Relaxed structures: In0.3125Ga0.6875P/ZnSe0.75Te0.25 on Ge(110)

Each layer is strained to the substrate's lattice, and an alloy is one quasirandom cell.

A superlattice of the two layers (Ga22In10P32Se24Te8Zn32), relaxed in r2SCAN:
128
Lattice="7.9903 0 0 0 11.3 0 0 0 32.1863" pbc="T T T"
P 1.978 9.879 0.928
In 7.969 0.048 1.046
P 1.988 4.246 1.023
P 6.004 9.787 1.041
P 5.999 4.208 1.066
Ga 4.01 5.508 1.138
Ga 7.972 5.53 1.2
In 4.008 11.278 1.183
P 0.002 1.638 2.99
Ga 2.013 2.922 2.99
P 4.096 6.975 2.978
P 7.892 7.008 3.033
In 2.01 8.412 2.958
Ga 5.982 8.407 2.956
P 3.999 1.555 3.142
Ga 5.983 2.916 3.053
P 2.006 4.405 4.839
P 5.903 9.784 4.914
In 7.965 11.284 4.919
Ga 4.041 0.004 4.969
P 5.996 4.305 4.985
Ga 4.032 5.675 4.951
Ga 7.967 5.67 4.973
P 2.108 9.902 5.018
P 4.12 1.456 6.829
P 7.891 1.542 6.888
In 2.029 2.899 6.869
Ga 5.987 2.907 6.892
P 4.003 7.042 6.901
P 0.013 7.068 6.896
Ga 2.027 8.424 6.876
Ga 5.985 8.403 6.876
P 5.989 4.271 8.842
Ga 4.035 5.657 8.849
P 2.003 9.825 8.765
In 4.038 0.006 8.886
In 7.963 0.015 8.877
P 2.02 4.372 8.934
Ga 7.971 5.663 8.85
P 6.002 9.713 8.86
P 0.017 1.631 10.834
Ga 2.024 2.945 10.833
Ga 5.992 2.923 10.823
P 4.111 6.969 10.809
P 7.895 6.992 10.815
In 2.021 8.399 10.834
Ga 5.988 8.392 10.81
P 4.006 1.546 10.91
P 2.009 4.388 12.713
P 5.913 9.837 12.706
Ga 4.045 0.037 12.772
In 7.969 0.036 12.806
P 6.004 4.276 12.789
Ga 4.039 5.66 12.774
Ga 7.969 5.666 12.764
P 2.107 9.95 12.841
Ga 5.99 2.797 14.638
Ga 2.03 8.406 14.619
Ga 5.982 8.393 14.591
P 4.115 1.372 14.712
In 2.025 2.792 14.671
P 0.01 7.107 14.651
P 4.005 7.068 14.687
P 7.893 1.462 14.87
Zn 7.98 5.747 16.558
Zn 4.006 5.751 16.613
Zn 4.019 11.28 16.566
Zn 7.966 11.276 16.644
Se 5.985 4.243 16.653
Se 2 9.838 16.654
Se 5.991 9.785 16.67
Se 2.002 4.321 16.823
Se 3.971 1.326 18.616
Zn 5.996 2.687 18.565
Se 0.006 7.062 18.648
Se 0.015 1.318 18.704
Zn 1.986 2.767 18.731
Se 3.976 7.073 18.697
Zn 5.996 8.442 18.748
Zn 1.979 8.481 18.71
Zn 0.083 5.669 20.625
Zn 3.989 11.252 20.626
Se 1.976 4.159 20.747
Te 6.001 4.155 20.692
Zn 3.901 5.642 20.662
Se 1.966 9.893 20.72
Se 6.004 9.89 20.732
Zn 7.976 0.037 20.781
Te 3.975 1.344 22.826
Te 3.97 7.036 22.848
Te 7.987 7.033 22.836
Zn 5.977 8.634 22.844
Zn 1.983 8.651 22.835
Se 0.012 1.355 22.867
Zn 6.074 2.828 22.92
Zn 1.91 2.892 22.858
Se 1.966 9.867 24.944
Zn 0.002 11.292 24.912
Se 1.973 4.168 24.967
Se 5.992 4.175 24.954
Zn 3.976 5.574 25.002
Zn 7.984 5.589 25.01
Se 6.002 9.87 24.962
Zn 3.972 11.214 24.979
Se 0.004 1.331 26.944
Se 3.96 1.33 26.946
Zn 5.981 2.681 26.882
Zn 1.976 2.761 26.98
Se 0.003 7.062 26.956
Se 3.972 7.066 26.953
Zn 1.975 8.474 26.954
Zn 5.995 8.457 26.986
Zn 3.9 5.641 28.925
Zn 0.084 5.662 28.929
Zn 3.985 11.21 28.923
Se 1.979 4.17 28.985
Te 5.999 4.17 28.991
Se 6 9.84 29.033
Se 1.963 9.851 28.995
Zn 7.969 11.295 28.993
Se 0.011 1.457 30.996
Te 3.98 1.454 31.023
Te 3.974 7.014 31.132
Zn 1.908 3.033 31.203
Te 0.006 7.005 31.16
Zn 5.984 8.645 31.207
Zn 1.989 8.675 31.162
Zn 6.082 2.946 31.301
